Relaxed structures: In0.5Ga0.5As0.9375Sb0.0625/Al0.125Ga0.875As0.625Sb0.375 on InP(001)

Each layer is strained to the substrate's lattice, and an alloy is one quasirandom cell.

A superlattice of the two layers (Al2As40Ga32In14Sb8), relaxed in r2SCAN:
96
Lattice="8.3226 0 0 0 8.3226 0 0 0 35.0343" pbc="T T T"
Ga 4.131 4.106 0.715
In 0.026 4.175 0.682
In 0.034 8.305 0.691
In 4.132 0.067 0.777
As 6.144 4.145 2.117
As 2.176 4.229 2.217
As 6.27 0.01 2.255
As 2.057 8.23 2.356
Ga 2.124 6.19 3.736
In 6.205 6.196 3.746
In 2.082 2.112 3.776
In 6.232 2.123 3.77
As 0.11 6.127 5.167
As 8.318 2.185 5.333
As 4.055 6.235 5.275
As 4.157 2.074 5.354
Ga 0.041 4.207 6.701
Ga 4.129 4.166 6.664
In 0.035 8.27 6.711
Ga 4.121 8.308 6.678
As 6.223 4.245 7.992
As 2.109 4.151 8.103
As 6.113 8.231 8.1
As 2.208 0.015 8.211
Ga 2.201 6.207 9.485
Ga 6.102 6.199 9.463
Ga 2.129 2.121 9.567
In 6.21 2.114 9.56
Sb 8.308 6.246 10.857
As 0.115 2.083 10.972
As 4.156 6.131 10.973
As 4.058 2.192 11.093
Ga 4.12 4.2 12.526
In 4.128 8.285 12.498
In 0.049 0.047 12.598
In 0.035 4.121 12.593
As 6.123 4.153 13.965
As 6.221 0.017 14.054
As 2.193 4.269 14.087
As 2.119 8.216 14.176
In 2.139 2.103 15.578
In 6.177 2.11 15.595
Ga 2.104 6.22 15.612
In 6.23 6.222 15.574
As 0.007 2.102 17.085
As 0.095 6.225 17.056
As 4.076 6.238 17.102
As 4.148 2.088 17.228
Ga 0.028 0.011 18.413
Ga 0.027 4.158 18.449
Ga 4.133 4.194 18.519
Ga 4.132 8.294 18.504
As 6.266 4.174 19.801
As 6.27 8.312 19.779
As 2.049 0.006 19.87
As 2.054 4.159 19.89
Ga 6.321 6.251 21.144
Ga 6.255 2.074 21.158
Ga 1.982 6.25 21.232
Ga 2.068 2.077 21.268
As 4.211 2.078 22.59
As 8.275 2.077 22.601
As 8.272 6.245 22.628
Sb 4.193 6.248 22.664
Ga 8.232 0.01 23.987
Al 8.218 4.15 23.977
Ga 4.267 0.126 24.089
Al 4.281 4.025 24.095
Sb 2.055 0.044 25.509
As 6.283 0.038 25.501
Sb 2.05 4.116 25.507
As 6.289 4.122 25.509
Ga 6.252 6.247 26.842
Ga 6.347 2.075 26.952
Ga 2.082 6.242 27.006
Ga 1.957 2.08 27.127
Sb 4.193 2.079 28.491
As 8.27 2.073 28.512
Sb 4.208 6.246 28.495
Sb 8.283 6.253 28.501
Ga 8.289 0.108 29.999
Ga 8.288 4.057 29.962
Ga 4.188 0.011 30.068
Ga 4.188 4.154 30.06
As 2.046 4.129 31.339
As 2.064 0.04 31.371
As 6.253 0.044 31.442
As 6.272 4.124 31.411
Ga 1.985 6.234 32.67
Ga 6.335 6.234 32.72
Ga 2.087 2.1 32.79
Ga 6.226 2.099 32.864
As 0.015 6.243 34.113
As 0.025 2.078 34.158
As 4.125 2.163 34.237
Sb 4.147 6.176 34.16
